Relaxed structures from a DFT study of interstitial O near the interface of orthorhombic HfO2(100) on amorphous SiO2

They can include metastable forms and reference structures, such as a clean host or a free molecule. Learned potentials proposed many of the starting structures, and made any amorphous part.

A periodic cell (Hf50O175Si37, charge +1, net moment 1 μB), relaxed in HSE06:
262
Lattice="11.2608 0 0 0.0512 11.2991 0 0 0 25.829" pbc="T T T"
O 9.631 7.975 0.012
O 11.171 10.222 0.026
O 6.711 1.079 0.145
O 2.858 6.024 0.154
O 4.92 7.658 0.223
O 9.269 1.912 0.316
O 0.323 6.761 0.327
O 7.224 8.848 0.283
O 4.855 4.145 0.428
O 2.444 10.93 0.408
Hf 2.398 1.831 0.944
Hf 9.072 4.113 0.945
Hf 1.078 4.955 0.939
Hf 3.537 9.303 1.106
Hf 11.246 8.572 1.177
Hf 5.872 2.789 1.347
Hf 4.605 5.881 1.27
Hf 6.799 10.692 1.259
Hf 10.425 0.598 1.422
Hf 8.185 7.376 1.4
O 4.218 1.598 1.799
O 10.862 3.702 1.846
O 8.751 10.696 1.756
O 6.538 6.183 1.879
O 1.84 8.428 1.912
O 0.937 1.082 2.449
O 7.664 3.318 2.416
O 2.008 3.383 2.437
O 5.325 10.051 2.424
O 9.884 7.897 2.55
O 8.843 5.585 2.574
O 6.463 1.011 2.715
O 3.213 5.559 2.651
O 4.144 7.876 2.652
O 10.991 10.181 2.667
O 0.716 6.11 2.946
O 5.288 3.975 3.04
O 7.477 8.612 3.008
O 3.021 10.669 3.029
O 9.765 1.612 3.107
Hf 4.6 0.505 3.6
Hf 0.253 2.825 3.595
Hf 7.018 5.082 3.628
Hf 2.404 7.282 3.6
Hf 9.23 9.646 3.695
Hf 7.919 1.798 3.998
Hf 3.411 4.041 3.993
Hf 10.255 6.267 3.997
Hf 5.626 8.543 3.963
Hf 1.259 10.816 3.966
O 3.482 1.947 4.475
O 10.297 4.212 4.516
O 5.794 6.485 4.486
O 1.249 8.736 4.514
O 8.058 11.043 4.532
O 0.509 1.264 5.014
O 7.267 3.539 5.041
O 9.52 8.059 5.045
O 5.036 10.303 5.037
O 2.73 5.785 5.102
O 1.661 3.517 5.205
O 8.425 5.789 5.199
O 10.664 10.317 5.238
O 6.133 1.278 5.287
O 3.917 8.034 5.252
O 9.124 2.005 5.739
O 4.641 4.232 5.712
O 0.162 6.499 5.717
O 6.907 8.778 5.696
O 2.449 11.024 5.72
Hf 4.544 6.297 6.248
Hf 0.056 8.579 6.239
Hf 2.286 1.771 6.25
Hf 9.059 4.052 6.258
Hf 6.813 10.839 6.254
Hf 10.317 0.606 6.573
Hf 5.821 2.848 6.627
Hf 1.336 5.091 6.618
Hf 8.073 7.374 6.57
Hf 3.627 9.618 6.602
O 6.384 6.189 7.107
O 1.889 8.528 7.149
O 4.092 1.722 7.218
O 10.883 3.942 7.156
O 8.626 10.772 7.163
O 0.823 1.101 7.577
O 9.844 7.907 7.629
O 7.595 3.4 7.673
O 3.12 5.618 7.665
O 5.391 10.18 7.683
O 8.732 5.643 7.825
O 10.978 10.143 7.797
O 6.482 1.123 7.905
O 1.963 3.35 7.9
O 4.242 7.921 7.851
O 0.747 6.234 8.32
O 7.487 8.502 8.332
O 9.743 1.712 8.371
O 5.227 3.938 8.388
O 3.062 10.765 8.364
Hf 2.463 7.378 8.837
Hf 9.171 9.668 8.836
Hf 4.714 0.602 8.925
Hf 0.165 2.852 8.908
Hf 6.905 5.168 8.867
Hf 1.206 10.771 9.106
Hf 10.165 6.374 9.162
Hf 7.914 1.867 9.261
Hf 3.391 4.031 9.28
Hf 5.67 8.644 9.268
O 5.694 6.583 9.684
O 1.217 8.715 9.704
O 10.321 4.345 9.809
O 8.215 11.161 9.934
O 3.59 1.957 10.047
O 0.626 1.204 10.088
O 2.703 5.801 10.21
O 9.549 8.112 10.232
O 7.263 3.625 10.311
O 10.65 10.325 10.333
O 5.019 10.381 10.34
O 8.377 5.898 10.392
O 6.162 1.35 10.5
O 3.83 8.146 10.518
O 1.61 3.494 10.573
O 6.954 8.891 10.941
O 9.18 2.166 11.005
O 4.622 4.332 10.96
O 0.06 6.579 11.003
O 2.243 10.827 11.028
Hf 4.449 6.37 11.417
Hf 0.055 8.657 11.409
Hf 2.152 1.536 11.477
Hf 8.99 4.207 11.456
Hf 9.955 0.412 11.65
Hf 6.742 10.883 11.64
Hf 1.215 5.202 11.783
Hf 8.161 7.469 11.819
Hf 5.756 2.911 11.857
Hf 3.508 9.585 12.086
O 6.341 6.297 12.183
O 1.874 8.358 12.36
O 10.81 3.944 12.452
O 0.263 1.446 12.623
O 8.441 11.079 12.575
O 2.968 5.809 12.745
O 7.47 3.472 12.794
O 3.441 0.818 12.907
O 9.829 8.083 12.859
O 10.91 10.212 12.912
O 6.042 1.207 13.002
O 8.665 5.666 13.02
O 4.601 7.714 13.125
O 5.202 10.288 13.124
O 1.898 3.219 13.208
Si 0.276 2.86 13.387
O 4.496 3.315 13.426
O 7.27 8.247 13.486
Si 6.074 7.212 13.569
Si 4.8 0.478 13.749
O 0.798 5.782 13.72
O 2.524 9.723 13.925
Si 10.245 9.183 14.002
O 7.58 3.642 14.199
Si 3.183 3.462 14.307
Si 2.274 6.073 14.255
Si 7.887 5.281 14.407
O 6.484 6.096 14.7
O 0.244 8.591 14.805
O 11.015 2.778 14.858
O 2.948 4.854 15.073
O 2.523 7.384 15.142
Si 1.809 8.83 15.09
O 9.147 9.535 15.127
O 4.801 0.692 15.363
O 2.913 2.341 15.435
O 8.825 5.368 15.677
O 0.52 0.43 15.921
Si 11.092 1.857 16.182
Si 4.168 1.866 16.336
O 5.111 3.193 16.494
O 1.835 9.572 16.538
O 9.557 1.596 16.598
Si 9.243 9.082 16.7
O 9.696 7.539 16.8
Si 9.561 5.957 16.979
Si 0.683 10.584 17.078
O 10.929 5.134 17.209
O 0.625 2.713 17.289
O 7.555 3.15 17.265
O 10.477 9.926 17.326
O 7.806 9.285 17.461
Si 6.093 3.641 17.71
O 3.744 1.433 17.839
Si 8.723 2.216 17.831
O 6.187 5.211 18.13
Si 11.135 3.838 18.174
O 8.752 5.622 18.312
O 1.019 0.02 18.466
O 8.05 1.018 18.661
O 9.767 3.117 18.688
Si 7.084 8.993 18.916
O 5.599 2.816 19.004
Si 7.369 5.871 19.064
O 5.467 9.112 19.185
Si 4.302 1.906 19.308
O 7.318 7.452 19.275
O 0.761 4.238 19.43
O 1.28 6.859 19.673
O 10.07 -0.001 19.929
Si 8.49 0.152 19.949
O 7.803 10.017 19.942
Si 0.404 10.933 19.896
O 0.561 9.344 19.968
O 4.763 0.6 20.112
O 3.324 2.71 20.338
Si 1.204 5.416 20.404
O 3.076 8.699 20.385
O 7.452 5.155 20.494
Si 1.535 8.214 20.526
Si 4.678 8.801 20.591
O 2.679 5.14 20.963
O 1.044 0.402 21.117
O 5.112 4.337 21.237
O 8.118 0.989 21.255
O 5.205 7.458 21.335
Si 3.592 3.914 21.425
Si 4.723 0.222 21.687
O 0.198 5.512 21.671
O 5.026 9.941 21.687
Si 6.59 4.649 21.751
O 1.017 7.96 22.046
O 3.311 0.533 22.348
O 7.268 3.304 22.305
Si 7.307 1.704 22.413
Si 1.728 0.667 22.537
O 5.829 1.068 22.499
Si 0.428 6.644 22.807
O 6.459 5.793 22.89
Si 5.445 7.057 22.886
O 3.37 3.66 23.015
O 1.384 2.13 23.138
O 4.056 6.751 23.633
O 10.329 6.768 23.662
O 6.154 8.26 23.734
O 1.3 10.878 23.651
O 8.127 1.406 23.781
O 1.59 6.269 23.845
Si 2.505 2.842 24.111
Si 2.799 6.988 24.652
O 3.307 1.739 24.954
Si 10.13 6.43 25.247
O 2.623 8.503 25.183
Si 5.853 8.695 25.237
Si 1.16 11.063 25.23
Si 7.91 1.922 25.263
O 1.866 3.571 25.474
O 10.625 4.783 25.5
O 7.411 3.417 25.619
O 5.187 10.114 25.644
O 0.584 1.225 25.752
O 8.591 5.885 25.807

A periodic cell (Hf100O349Si74), relaxed in HSE06:
523
Lattice="11.312 11.2991 0 -11.2096 11.2991 0 0 0 25.829" pbc="T T T"
O -1.62 7.977 0.008
O -0.092 10.228 0.025
O -1.564 19.275 0.017
O -0.035 21.517 0.044
O -4.49 12.382 0.139
O 2.928 17.324 0.149
O 2.866 6.018 0.162
O -6.315 7.649 0.218
O 4.924 7.655 0.224
O 6.765 12.379 0.151
O 0.332 6.764 0.327
O 7.233 8.849 0.277
O -4.021 8.853 0.264
O -1.93 13.216 0.299
O 9.324 13.21 0.3
O 0.396 18.071 0.321
O -8.808 10.93 0.406
O 2.446 10.928 0.388
O -6.338 15.455 0.416
O 4.919 15.45 0.427
Hf -8.812 13.137 0.949
Hf 2.452 13.137 0.947
Hf -2.128 15.418 0.949
Hf -2.188 4.118 0.952
Hf 1.083 4.959 0.956
Hf 1.148 16.267 0.959
Hf -7.708 9.306 1.102
Hf 3.54 9.305 1.103
Hf -0.008 8.578 1.179
Hf 0.044 19.871 1.197
Hf 4.614 5.88 1.285
Hf -4.453 10.693 1.254
Hf 6.807 10.691 1.265
Hf -5.33 14.096 1.344
Hf 4.668 17.182 1.284
Hf -3.069 7.383 1.399
Hf -0.782 11.908 1.425
Hf 10.474 11.907 1.434
Hf 5.928 14.094 1.356
Hf -3.015 18.68 1.404
O -2.502 10.708 1.744
O -0.398 3.7 1.846
O 8.757 10.707 1.754
O -6.987 12.909 1.786
O 4.274 12.902 1.79
O -0.338 15.007 1.845
O -4.71 6.189 1.88
O 1.847 8.43 1.904
O -4.66 17.493 1.876
O 1.908 19.732 1.901
O 0.941 1.09 2.449
O 2.009 3.392 2.43
O -5.941 10.055 2.401
O 5.319 10.053 2.408
O 0.996 12.389 2.444
O -3.54 14.624 2.409
O 7.719 14.622 2.421
O 2.066 14.689 2.436
O -1.371 7.904 2.546
O -2.409 5.592 2.571
O -7.107 7.875 2.643
O 4.148 7.879 2.647
O -2.357 16.891 2.573
O 3.255 16.863 2.646
O -1.323 19.202 2.558
O 3.212 5.564 2.654
O -0.265 10.19 2.661
O -4.745 12.316 2.706
O 6.514 12.314 2.724
O -0.217 21.489 2.676
O 0.72 6.112 2.942
O 0.77 17.423 2.941
O -3.78 8.634 2.986
O 7.482 8.636 2.992
O -8.238 10.679 3.025
O 3.021 10.676 3.011
O -5.918 15.296 3.024
O 5.342 15.295 3.034
O -1.495 1.621 3.11
O -1.439 12.923 3.1
Hf 0.257 2.834 3.607
Hf -4.232 5.093 3.639
Hf 2.413 7.29 3.607
Hf -6.609 11.813 3.598
Hf 4.647 11.808 3.601
Hf 0.313 14.134 3.603
Hf -4.18 16.391 3.634
Hf 2.467 18.593 3.609
Hf -2.021 9.655 3.699
Hf 9.239 9.654 3.712
Hf 3.417 4.052 4.004
Hf -0.998 6.275 4.005
Hf -5.626 8.553 3.959
Hf 5.635 8.552 3.96
Hf -9.998 10.829 3.975
Hf 1.263 10.828 3.968
Hf -3.287 13.105 4
Hf 7.972 13.105 4.016
Hf 3.471 15.353 4.006
Hf -0.945 17.574 4.012
O -0.962 4.22 4.517
O -5.459 6.496 4.48
O 5.805 6.496 4.479
O 1.254 8.748 4.5
O -3.195 11.054 4.514
O 8.072 11.055 4.53
O -7.726 13.259 4.459
O 3.541 13.261 4.459
O -0.905 15.52 4.511
O 1.302 20.045 4.506
O 0.509 1.278 5.012
O -1.731 8.07 5.038
O -6.217 10.311 5.011
O 5.048 10.312 5.014
O 0.566 12.576 5.008
O -3.937 14.849 5.035
O -1.679 19.368 5.049
O 2.737 5.798 5.107
O 7.323 14.852 5.05
O 2.791 17.097 5.105
O 1.667 3.531 5.203
O -2.828 5.802 5.194
O -7.336 8.045 5.239
O 3.929 8.044 5.239
O -0.584 10.33 5.23
O 1.723 14.829 5.208
O -2.774 17.098 5.2
O -5.066 12.589 5.278
O 6.208 12.588 5.306
O -0.536 21.63 5.251
O 0.172 6.508 5.713
O -4.341 8.787 5.673
O 6.923 8.788 5.678
O -8.807 11.04 5.714
O 2.463 11.041 5.704
O -2.079 13.315 5.73
O -6.557 15.545 5.705
O 4.703 15.543 5.718
O 0.225 17.807 5.72
O 9.178 13.317 5.753
Hf 0.07 8.592 6.244
Hf -2.198 4.066 6.276
Hf 4.552 6.314 6.257
Hf -4.44 10.849 6.253
Hf 6.825 10.845 6.267
Hf -8.925 13.084 6.257
Hf 2.347 13.086 6.258
Hf -2.142 15.36 6.269
Hf 4.6 17.612 6.263
Hf 0.119 19.889 6.257
Hf 1.347 5.107 6.637
Hf -3.182 7.391 6.576
Hf -7.631 9.631 6.598
Hf 3.636 9.633 6.597
Hf -0.883 11.919 6.579
Hf 10.364 11.917 6.6
Hf -5.383 14.157 6.632
Hf 1.404 16.404 6.644
Hf -3.129 18.688 6.585
Hf 5.881 14.16 6.651
O -4.868 6.199 7.104
O 1.91 8.518 7.12
O -2.62 10.776 7.141
O -4.818 17.499 7.103
O 1.956 19.821 7.136
O -0.369 3.953 7.157
O 8.634 10.782 7.171
O -7.108 13.029 7.182
O 4.16 13.029 7.18
O -0.315 15.252 7.15
O 0.819 1.123 7.574
O -1.402 7.92 7.617
O -5.874 10.192 7.629
O 5.391 10.196 7.633
O 0.887 12.418 7.571
O -1.352 19.218 7.631
O 3.136 5.63 7.672
O -3.608 14.71 7.671
O 7.655 14.718 7.701
O 3.188 16.933 7.675
O -2.521 5.657 7.807
O -7.007 7.934 7.836
O 4.262 7.933 7.835
O -0.263 10.164 7.783
O -2.477 16.954 7.823
O -0.224 21.461 7.805
O 1.975 3.362 7.895
O -4.715 12.434 7.899
O 6.546 12.446 7.947
O 2.028 14.669 7.909
O 0.762 6.233 8.327
O -3.765 8.517 8.318
O 7.499 8.525 8.319
O 0.812 17.533 8.334
O -1.526 1.729 8.415
O -8.2 10.774 8.361
O 3.07 10.765 8.359
O -1.461 13.024 8.362
O -5.981 15.236 8.389
O 5.286 15.231 8.412
Hf 2.491 7.401 8.85
Hf -2.069 9.686 8.839
Hf 0.176 2.858 8.917
Hf -4.343 5.185 8.884
Hf 9.186 9.684 8.866
Hf -6.485 11.916 8.915
Hf 4.772 11.927 8.932
Hf 0.228 14.159 8.919
Hf -4.301 16.475 8.88
Hf 2.54 18.687 8.861
Hf -10.048 10.76 9.134
Hf 1.219 10.774 9.122
Hf -1.095 6.386 9.156
Hf -1.043 17.677 9.168
Hf 3.392 4.04 9.299
Hf -5.587 8.651 9.266
Hf 5.682 8.663 9.27
Hf -3.288 13.183 9.276
Hf 7.948 13.202 9.332
Hf 3.461 15.307 9.329
O 1.205 8.725 9.638
O -5.59 6.561 9.67
O 5.699 6.578 9.683
O 1.247 20.011 9.653
O -0.99 4.32 9.799
O -0.923 15.628 9.784
O -3.03 11.185 9.908
O 8.246 11.205 9.957
O 3.567 13.239 9.967
O -7.64 13.259 10.019
O 0.644 1.209 10.078
O 0.68 12.505 10.081
O 2.707 5.825 10.223
O -1.705 8.128 10.205
O -6.134 10.405 10.219
O 5.152 10.425 10.223
O 2.768 17.098 10.235
O -1.666 19.415 10.226
O -0.595 10.33 10.318
O -3.944 14.943 10.322
O -0.547 21.625 10.345
O -2.884 5.938 10.364
O 7.324 14.989 10.384
O -2.838 17.213 10.399
O -7.401 8.148 10.51
O 3.87 8.17 10.505
O -5.053 12.684 10.509
O 1.603 3.525 10.575
O 6.21 12.739 10.597
O 1.647 14.815 10.597
O -4.3 8.892 10.941
O 6.979 8.904 10.938
O -0.008 6.534 10.991
O -2.024 13.48 11.01
O -6.59 15.635 10.968
O 4.682 15.577 11.031
O 0.043 17.823 11.002
O -2.151 2.189 11.131
O -9.012 10.799 11.093
O 2.255 10.808 11.095
Hf 4.445 6.396 11.414
Hf 0.115 8.627 11.407
Hf 4.494 17.665 11.415
Hf 0.155 19.911 11.425
Hf -2.251 4.249 11.462
Hf -9.051 12.831 11.483
Hf 2.213 12.841 11.483
Hf -2.208 15.523 11.457
Hf -4.557 10.887 11.627
Hf 6.699 10.912 11.647
Hf -1.249 11.706 11.63
Hf 9.977 11.69 11.666
Hf 1.233 5.252 11.81
Hf -3.057 7.517 11.812
Hf 1.283 16.542 11.828
Hf -3.03 18.798 11.829
Hf -5.453 14.225 11.895
O -4.898 6.318 12.134
Hf 5.946 14.335 12.081
O 6.334 6.335 12.187
O 1.804 8.203 12.272
Hf -7.933 9.455 12.28
Hf 3.324 9.464 12.295
O 1.851 19.5 12.281
O -0.433 3.97 12.457
O -2.824 11.058 12.529
O -0.403 15.273 12.484
O 0.272 1.461 12.596
O 8.415 11.055 12.584
O 0.331 12.778 12.593
O 3.007 5.796 12.785
O -3.723 14.78 12.806
O 3.053 17.087 12.803
O -2.493 5.775 12.948
O -1.4 8.157 12.854
O -0.299 10.279 12.891
O -7.766 12.255 12.934
O 3.504 12.302 12.936
O -1.352 19.386 12.886
O -0.299 21.54 12.919
O 5.151 10.359 13.048
O -5.172 12.51 13.019
O -2.553 16.988 13.028
O -6.657 7.692 13.138
O 4.588 7.74 13.149
O -6.104 10.31 13.052
O 6.122 12.559 13.096
O 1.905 3.25 13.216
O 1.948 14.575 13.228
O 7.516 15.079 13.196
Si 0.289 2.866 13.371
Si 0.337 14.17 13.389
Si -5.175 7.186 13.543
O -3.988 8.227 13.515
O 7.264 8.28 13.494
O -6.681 14.684 13.47
Si 6.072 7.242 13.571
O 4.59 14.711 13.555
O 0.81 5.809 13.739
Si -6.436 11.773 13.737
Si 4.823 11.813 13.75
O 0.852 17.124 13.751
Si -0.954 9.259 13.982
Si -0.915 20.495 14.014
Si -3.451 5.13 14.112
O -8.549 9.832 14.153
O 2.704 9.837 14.162
O -3.627 14.963 14.21
Si 3.188 3.493 14.318
Si 2.284 6.101 14.278
Si 3.216 14.802 14.349
Si 2.328 17.407 14.294
Si -3.332 16.603 14.408
O -4.79 5.972 14.588
O -4.731 17.423 14.704
O -0.251 2.738 14.835
O 0.306 8.701 14.807
O 0.37 19.983 14.825
O -0.184 14.005 14.857
O 2.927 4.869 15.112
O 9.178 9.507 15.142
O -2.083 9.617 15.084
O 2.945 16.174 15.145
O 2.53 7.41 15.164
Si 1.877 8.897 15.161
O 2.593 18.716 15.178
Si 1.939 20.203 15.164
O -2.562 4.989 15.449
O -6.408 11.985 15.359
O 4.804 11.975 15.377
O 2.904 13.644 15.441
O -8.295 13.658 15.441
O -2.404 16.683 15.69
O -10.707 11.701 15.948
O 0.465 11.609 15.952
Si -0.187 1.833 16.166
Si -0.139 13.081 16.179
Si 4.144 13.131 16.336
Si -7.042 13.154 16.323
O -1.799 7.377 16.406
O -6.095 14.479 16.501
O 5.092 14.454 16.499
Si -2.084 8.966 16.583
O -1.684 12.876 16.59
O 9.579 12.889 16.57
Si -1.878 5.795 16.687
O -9.445 9.543 16.672
O 1.799 9.503 16.681
Si -1.954 20.355 16.709
O -1.469 18.819 16.828
O -0.472 5.073 17.035
Si -1.639 17.237 16.985
Si 0.578 10.467 17.12
Si 0.71 21.873 17.126
O -0.291 16.377 17.198
O 0.583 2.707 17.279
O 0.657 13.942 17.289
O -3.656 14.438 17.291
O 7.533 14.382 17.253
O -3.504 9.18 17.386
O -0.841 9.686 17.355
O -0.767 21.231 17.377
O 7.801 9.232 17.454
Si -5.123 14.929 17.715
Si 6.078 14.886 17.704
O -7.461 12.717 17.834
O 3.719 12.71 17.848
Si -2.495 13.488 17.836
Si 8.738 13.489 17.807
Si -0.206 3.862 18.09
O -2.661 5.585 18.068
O -5.02 16.5 18.128
O 6.126 16.456 18.119
Si -0.077 15.084 18.165
O -2.445 16.907 18.326
O 0.896 11.3 18.476
O -10.244 11.357 18.5
O 8.109 12.277 18.65
O -1.554 3.132 18.65
O -3.162 12.277 18.652
O -1.444 14.373 18.701
Si -4.214 8.931 18.851
Si 7.082 8.96 18.909
Si -3.95 5.824 18.969
O -5.622 14.114 19.015
O 5.614 14.053 19.005
O -5.828 9.066 19.141
Si -3.836 17.146 19.065
O -3.98 7.396 19.242
O 5.468 9.093 19.187
O 0.665 4.349 19.326
O 7.312 7.425 19.294
Si -6.916 13.193 19.302
Si 4.301 13.168 19.309
O 0.808 15.51 19.42
O 1.289 6.908 19.677
O 1.306 18.138 19.661
O -3.502 9.96 19.874
O 7.798 9.984 19.936
Si 0.338 10.939 19.947
Si -2.787 11.4 19.949
Si 0.426 22.228 19.922
O 10.092 11.278 20.004
Si 8.516 11.426 19.954
O 0.602 20.637 19.958
O 0.563 9.365 20.059
O -1.214 11.239 20.051
O -6.445 11.9 20.123
O 4.748 11.854 20.107
O -7.906 13.989 20.328
O -3.796 5.098 20.396
Si 1.163 5.448 20.36
O -8.202 8.676 20.364
O 3.091 8.727 20.416
O 3.361 13.992 20.36
Si 1.245 16.693 20.392
O -3.77 16.418 20.492
Si 1.569 19.497 20.507
Si 1.556 8.235 20.566
Si -6.601 8.779 20.561
Si 4.696 8.804 20.605
O 2.627 5.107 20.91
O 2.726 16.43 20.946
O -10.193 11.691 21.142
O 1.059 11.769 21.113
O -3.225 12.229 21.238
O 8.097 12.263 21.244
O 5.163 15.645 21.207
O -6.142 15.661 21.219
O -6.069 7.446 21.316
O 5.206 7.454 21.343
Si 3.555 3.906 21.403
Si 3.647 15.213 21.421
O 0.179 5.53 21.646
O -6.248 9.921 21.655
O 5.067 9.942 21.7
Si -6.511 11.499 21.692
Si 4.749 11.512 21.691
Si -4.656 15.93 21.738
Si 6.657 15.948 21.684
O 0.256 16.791 21.673
O 1.058 19.247 22.029
O 1.063 7.943 22.085
O -7.927 11.794 22.345
O -4.01 14.569 22.289
O 7.323 14.609 22.266
O 3.33 11.782 22.353
Si -3.963 12.972 22.424
Si 7.321 13.011 22.403
Si 1.755 11.986 22.537
O 5.826 12.413 22.486
Si -9.503 11.952 22.555
O -5.436 12.335 22.556
O -4.755 5.807 22.814
Si 0.442 6.626 22.814
Si 0.492 17.931 22.804
Si -5.797 7.049 22.863
Si 5.444 7.042 22.893
O -4.76 17.07 22.884
O 3.338 3.66 22.995
O 3.441 14.967 23.014
O 1.369 2.121 23.147
O 1.447 13.455 23.14
O 4.053 6.735 23.632
O 1.255 10.899 23.642
O 4.142 18.015 23.628
O -0.919 6.761 23.664
O 6.162 8.238 23.739
O -5.097 8.252 23.718
O -9.98 10.866 23.667
O -0.863 18.062 23.664
O -3.094 12.706 23.767
O 8.14 12.714 23.77
O 1.669 17.57 23.828
O 1.597 6.224 23.851
Si 2.492 2.843 24.112
Si 2.572 14.155 24.118
Si 2.882 18.28 24.643
Si 2.799 6.971 24.656
O -7.907 13.042 24.947
O 3.366 13.042 24.951
O 2.623 8.49 25.17
Si -5.394 8.69 25.225
Si 5.859 8.689 25.239
Si -10.102 11.061 25.246
Si 1.153 11.072 25.227
O 2.718 19.799 25.16
Si -1.122 6.431 25.253
Si -3.293 13.225 25.256
Si 7.957 13.224 25.262
Si -1.061 17.733 25.253
O 1.863 3.573 25.476
O -0.631 4.786 25.508
O 1.933 14.88 25.48
O -0.567 16.09 25.509
O -6.062 10.11 25.625
O 5.193 10.11 25.632
O -3.788 14.721 25.609
O 7.464 14.719 25.621
O 0.585 1.225 25.757
O -2.665 5.889 25.804
O 0.639 12.535 25.751
O -2.605 17.188 25.805
